Relaxed structures: Fm-3m TiN(100) on I4/mcm BaTe2(101)

14 cells of TiN(100) on 3 of BaTe2(101), with [03-1] along [11-1]; the film is strained by +2.0% and −3.0% in the plane and +0.3% along its normal. The learned potential PET-MAD placed the film on the substrate, for up to three pairs of terminations. DFT then relaxed up to 6 Å on each side of the interface, with the rest of the substrate held and the rest of the film rigid, and the same atoms of each slab alone.

The interface (24 Ba, 84 N, 48 Te and 84 Ti atoms), relaxed in r2SCAN+rVV10:
240
Lattice="6.7786 0 0 -2.0657 18.3117 0 0 0 48" pbc="T T F"
Te 4.154 5.856 6.969
Te 1.206 11.96 6.969
Te -1.742 18.064 6.969
Ba 4.339 2.072 7.698
Ba 1.391 8.176 7.698
Ba -1.557 14.28 7.698
Te 1.762 4.545 8.117
Te -1.186 10.649 8.117
Te 2.644 16.753 8.117
Te -0.224 3.308 9.963
Te 3.606 9.412 9.963
Te 0.658 15.516 9.963
Ba 4.148 5.922 10.435
Ba 1.2 12.026 10.435
Ba -1.748 18.13 10.435
Te 3.693 0.81 11.078
Te 0.745 6.914 11.078
Te 4.575 13.017 11.078
Te 3.68 3.11 12.669
Te 0.732 9.214 12.669
Te 4.562 15.318 12.669
Ba 0.291 4.071 13.303
Ba 4.121 10.175 13.303
Ba 1.173 16.279 13.303
Te 0.899 0.601 13.937
Te 4.729 6.705 13.937
Te 1.781 12.809 13.937
Te 2.631 5.691 15.474
Te -0.318 11.795 15.474
Te 3.513 17.899 15.474
Ba 3.239 2.221 16.108
Ba 0.291 8.325 16.108
Ba 4.121 14.429 16.108
Te -0.15 3.183 16.742
Te 3.68 9.287 16.742
Te 0.732 15.391 16.742
Te -0.15 5.514 18.279
Te 3.68 11.618 18.279
Te 0.732 17.721 18.279
Ba 6.187 0.371 18.913
Ba 3.239 6.475 18.913
Ba 0.291 12.579 18.913
Te 3.847 3.005 19.547
Te 0.899 9.109 19.547
Te 4.729 15.213 19.547
Te 1.748 1.991 21.085
Te 5.579 8.095 21.085
Te 2.631 14.199 21.085
Ba 6.187 4.625 21.719
Ba 3.239 10.729 21.719
Ba 0.291 16.833 21.719
Te 2.798 5.587 22.353
Te -0.15 11.691 22.353
Te 3.68 17.794 22.353
Te 5.792 1.817 23.876
Te 2.913 7.934 23.872
Te -0.072 14.024 23.882
Ba 2.399 2.752 24.439
Ba 3.319 14.964 24.445
Ba -0.492 8.844 24.482
Te -0.044 5.283 25.17
Te 3.764 11.322 25.3
Te 0.77 17.535 25.271
Te 4.676 4.16 26.861
Te -1.249 16.433 26.981
Ba 2.373 6.702 27.136
Te 1.708 10.228 27.055
Ba 5.242 0.764 27.164
Ba -0.639 12.962 27.164
Te 2.737 14.507 27.68
Te 1.928 2.609 27.826
Te -0.849 8.185 27.831
N 4.749 0.926 30.272
N 2.219 6.17 30.262
N -0.315 11.403 30.32
Ti 2.722 1.582 30.404
Ti 1.46 4.17 30.413
N 6.228 4.853 30.383
Ti 0.163 6.831 30.429
Ti -1.062 9.434 30.396
N 3.712 10.08 30.401
Ti 1.697 10.724 30.43
N -1.555 13.999 30.351
Ti 3.206 14.66 30.352
Ti -0.845 15.98 30.45
N 3.935 16.629 30.414
N -0.088 17.936 30.399
Ti -0.016 0.275 30.546
N 0.664 2.216 30.511
Ti 5.482 2.912 30.51
N 3.501 3.556 30.482
Ti 4.228 5.491 30.504
N 4.923 7.44 30.523
Ti 2.979 8.136 30.546
N 0.979 8.788 30.467
Ti 4.43 12.035 30.528
N 2.443 12.678 30.457
N 1.157 15.323 30.46
Ti 1.909 17.25 30.517
Ti 0.475 13.371 30.551
N 6.738 0.272 32.512
Ti 4.713 0.932 32.519
N 2.728 1.575 32.49
Ti 0.741 2.248 32.547
N 5.481 2.889 32.504
Ti 3.447 3.534 32.54
N 1.46 4.202 32.48
Ti -0.525 4.858 32.534
N 4.214 5.505 32.501
Ti 2.18 6.146 32.508
N 0.205 6.813 32.484
N 2.955 8.114 32.514
Ti 0.926 8.78 32.532
N 5.712 9.434 32.489
Ti 3.713 10.088 32.543
N 1.698 10.738 32.485
Ti -0.31 11.367 32.523
N 4.463 12.047 32.5
Ti 2.454 12.71 32.546
N 0.427 13.35 32.513
Ti 5.184 14.02 32.526
N 3.19 14.657 32.491
Ti 1.195 15.319 32.545
N -0.832 15.97 32.485
Ti 3.926 16.593 32.538
N 1.927 17.28 32.497
Ti -0.078 17.936 32.54
Ti 4.996 7.476 32.551
Ti 6.747 0.268 34.605
N 4.737 0.927 34.65
Ti 2.728 1.584 34.614
Ti 5.479 2.893 34.61
Ti 1.464 4.195 34.606
Ti 4.221 5.499 34.61
N 2.209 6.16 34.646
Ti 0.195 6.815 34.605
Ti 2.958 8.124 34.609
Ti -1.059 9.43 34.617
Ti 1.693 10.734 34.609
Ti 4.446 12.044 34.597
Ti 0.434 13.353 34.6
Ti 3.194 14.662 34.623
Ti -0.84 15.97 34.605
Ti 1.924 17.272 34.597
N 0.714 2.235 34.662
N 3.472 3.543 34.656
N -0.547 4.851 34.656
N 4.966 7.467 34.663
N 0.947 8.774 34.655
N 3.705 10.082 34.66
N -0.316 11.392 34.651
N 2.441 12.699 34.661
N -1.578 14.006 34.651
N 1.177 15.314 34.661
N 3.934 16.622 34.656
N -0.086 17.93 34.658
N -0.029 0.273 36.733
N 2.728 1.581 36.733
N 5.486 2.889 36.733
N 1.465 4.197 36.733
N 4.222 5.505 36.733
N 0.201 6.813 36.733
N 2.959 8.121 36.733
N -1.062 9.429 36.733
N 1.695 10.737 36.733
N 4.453 12.045 36.733
N 0.432 13.353 36.733
N 3.189 14.661 36.733
N -0.832 15.969 36.733
N 1.926 17.277 36.733
Ti 4.736 0.927 36.763
Ti 0.715 2.235 36.763
Ti 3.473 3.543 36.763
Ti 6.23 4.851 36.763
Ti 2.209 6.159 36.763
Ti 4.967 7.467 36.763
Ti 0.946 8.775 36.763
Ti 3.703 10.083 36.763
Ti -0.318 11.391 36.763
Ti 2.44 12.699 36.763
Ti 5.197 14.007 36.763
Ti 1.176 15.315 36.763
Ti 3.934 16.623 36.763
Ti -0.087 17.931 36.763
Ti 6.747 0.271 38.847
Ti 2.726 1.579 38.847
Ti 5.483 2.887 38.847
Ti 1.462 4.195 38.847
Ti 4.22 5.503 38.847
Ti 0.199 6.811 38.847
Ti 2.956 8.119 38.847
Ti 5.714 9.427 38.847
Ti 1.693 10.735 38.847
Ti 4.45 12.043 38.847
Ti 0.429 13.351 38.847
Ti 3.187 14.659 38.847
Ti -0.834 15.967 38.847
Ti 1.923 17.275 38.847
N 4.738 0.926 38.866
N 0.717 2.234 38.866
N 3.474 3.542 38.866
N -0.546 4.85 38.866
N 2.211 6.158 38.866
N 4.969 7.466 38.866
N 0.948 8.774 38.866
N 3.705 10.082 38.866
N -0.316 11.39 38.866
N 2.442 12.698 38.866
N -1.579 14.006 38.866
N 1.178 15.314 38.866
N 3.936 16.622 38.866
N -0.085 17.93 38.866
Ti 4.738 0.925 40.851
Ti 0.717 2.233 40.851
Ti 3.475 3.541 40.851
Ti -0.546 4.849 40.851
Ti 2.211 6.157 40.851
Ti 4.969 7.465 40.851
Ti 0.948 8.773 40.851
Ti 3.705 10.081 40.851
Ti -0.316 11.389 40.851
Ti 2.442 12.697 40.851
Ti -1.579 14.005 40.851
Ti 1.179 15.313 40.851
Ti 3.936 16.621 40.851
Ti -0.085 17.929 40.851
N -0.028 0.274 41.037
N 2.73 1.581 41.037
N 5.487 2.889 41.037
N 1.466 4.197 41.037
N 4.224 5.505 41.037
N 0.203 6.813 41.037
N 2.96 8.121 41.037
N -1.061 9.429 41.037
N 1.697 10.737 41.037
N 4.454 12.045 41.037
N 0.433 13.353 41.037
N 3.191 14.661 41.037
N -0.83 15.969 41.037
N 1.927 17.277 41.037

The strained slab of Fm-3m TiN(100) alone (84 N and 84 Ti atoms), relaxed in r2SCAN+rVV10:
168
Lattice="6.7786 0 0 -2.0657 18.3117 0 0 0 24" pbc="T T F"
N 4.736 0.927 6.668
N 0.715 2.235 6.668
N 3.472 3.543 6.668
N 6.23 4.851 6.668
N 2.209 6.159 6.668
N 4.966 7.467 6.668
N 0.945 8.775 6.668
N 3.703 10.083 6.668
N -0.318 11.391 6.668
N 2.439 12.699 6.668
N 5.197 14.007 6.668
N 1.176 15.315 6.668
N 3.933 16.623 6.668
N -0.088 17.931 6.668
Ti 6.746 0.273 6.843
Ti 2.725 1.581 6.843
Ti 5.482 2.889 6.843
Ti 1.462 4.197 6.843
Ti 4.219 5.505 6.843
Ti 0.198 6.813 6.843
Ti 2.956 8.121 6.843
Ti 5.713 9.429 6.843
Ti 1.692 10.737 6.843
Ti 4.45 12.045 6.843
Ti 0.429 13.353 6.843
Ti 3.186 14.661 6.843
Ti -0.835 15.969 6.843
Ti 1.923 17.277 6.843
N 6.746 0.273 8.819
N 2.725 1.581 8.819
N 5.483 2.889 8.819
N 1.462 4.197 8.819
N 4.219 5.505 8.819
N 0.198 6.813 8.819
N 2.956 8.121 8.819
N 5.713 9.429 8.819
N 1.692 10.737 8.819
N 4.45 12.045 8.819
N 0.429 13.353 8.819
N 3.187 14.661 8.819
N -0.835 15.969 8.819
N 1.923 17.277 8.819
Ti 4.736 0.928 8.859
Ti 0.715 2.236 8.859
Ti 3.472 3.543 8.859
Ti 6.23 4.851 8.859
Ti 2.209 6.159 8.859
Ti 4.966 7.468 8.859
Ti 0.945 8.775 8.859
Ti 3.703 10.083 8.859
Ti -0.318 11.392 8.859
Ti 2.439 12.699 8.859
Ti 5.197 14.007 8.859
Ti 1.176 15.315 8.859
Ti 3.933 16.623 8.859
Ti -0.087 17.931 8.859
Ti 6.747 0.274 10.911
Ti 2.726 1.582 10.911
Ti 5.483 2.89 10.911
Ti 1.462 4.198 10.911
Ti 4.22 5.505 10.911
Ti 0.199 6.814 10.911
Ti 2.956 8.122 10.911
Ti 5.714 9.429 10.911
Ti 1.693 10.738 10.911
Ti 4.45 12.046 10.911
Ti 0.429 13.353 10.911
Ti 3.187 14.661 10.911
Ti -0.834 15.97 10.911
Ti 1.923 17.277 10.911
N 4.736 0.928 10.972
N 0.715 2.236 10.972
N 3.473 3.544 10.972
N 6.23 4.852 10.972
N 2.209 6.16 10.972
N 4.967 7.468 10.972
N 0.946 8.776 10.972
N 3.703 10.084 10.972
N -0.318 11.392 10.972
N 2.44 12.7 10.972
N 5.197 14.008 10.972
N 1.176 15.315 10.972
N 3.934 16.623 10.972
N -0.087 17.932 10.972
N -0.031 0.274 13.046
N 2.727 1.582 13.046
N 5.484 2.89 13.046
N 1.463 4.198 13.046
N 4.221 5.506 13.046
N 0.2 6.814 13.046
N 2.958 8.122 13.046
N -1.063 9.43 13.046
N 1.694 10.738 13.046
N 4.452 12.046 13.046
N 0.431 13.354 13.046
N 3.188 14.662 13.046
N -0.833 15.97 13.046
N 1.925 17.278 13.046
Ti 4.735 0.928 13.075
Ti 0.714 2.236 13.075
Ti 3.471 3.544 13.075
Ti 6.229 4.852 13.075
Ti 2.208 6.16 13.075
Ti 4.965 7.468 13.075
Ti 0.945 8.776 13.075
Ti 3.702 10.084 13.075
Ti -0.319 11.392 13.075
Ti 2.439 12.7 13.075
Ti 5.196 14.008 13.075
Ti 1.175 15.316 13.075
Ti 3.933 16.624 13.075
Ti -0.088 17.932 13.075
Ti 6.745 0.272 15.159
N 4.737 0.927 15.178
Ti 2.724 1.58 15.159
N 0.716 2.235 15.178
Ti 5.482 2.888 15.159
N 3.473 3.543 15.178
Ti 1.461 4.196 15.159
N -0.548 4.851 15.178
Ti 4.218 5.504 15.159
N 2.21 6.159 15.178
Ti 0.198 6.812 15.159
N 4.967 7.467 15.178
Ti 2.955 8.12 15.159
N 0.946 8.775 15.178
Ti 5.713 9.428 15.159
N 3.704 10.083 15.178
Ti 1.692 10.736 15.159
N -0.317 11.391 15.178
Ti 4.449 12.044 15.159
N 2.44 12.699 15.178
Ti 0.428 13.352 15.159
N -1.581 14.007 15.178
Ti 3.186 14.66 15.159
N 1.177 15.315 15.178
Ti -0.835 15.968 15.159
N 3.934 16.622 15.178
Ti 1.922 17.276 15.159
N -0.087 17.93 15.178
Ti 4.737 0.926 17.163
Ti 0.716 2.234 17.163
Ti 3.474 3.542 17.163
Ti -0.547 4.85 17.163
Ti 2.21 6.158 17.163
Ti 4.968 7.466 17.163
Ti 0.947 8.774 17.163
Ti 3.704 10.082 17.163
Ti -0.317 11.39 17.163
Ti 2.441 12.698 17.163
Ti -1.58 14.006 17.163
Ti 1.177 15.314 17.163
Ti 3.935 16.622 17.163
Ti -0.086 17.93 17.163
N -0.029 0.274 17.349
N 2.728 1.582 17.349
N 5.486 2.89 17.349
N 1.465 4.198 17.349
N 4.222 5.506 17.349
N 0.201 6.814 17.349
N 2.959 8.122 17.349
N -1.062 9.43 17.349
N 1.696 10.738 17.349
N 4.453 12.046 17.349
N 0.432 13.354 17.349
N 3.19 14.662 17.349
N -0.831 15.97 17.349
N 1.926 17.278 17.349
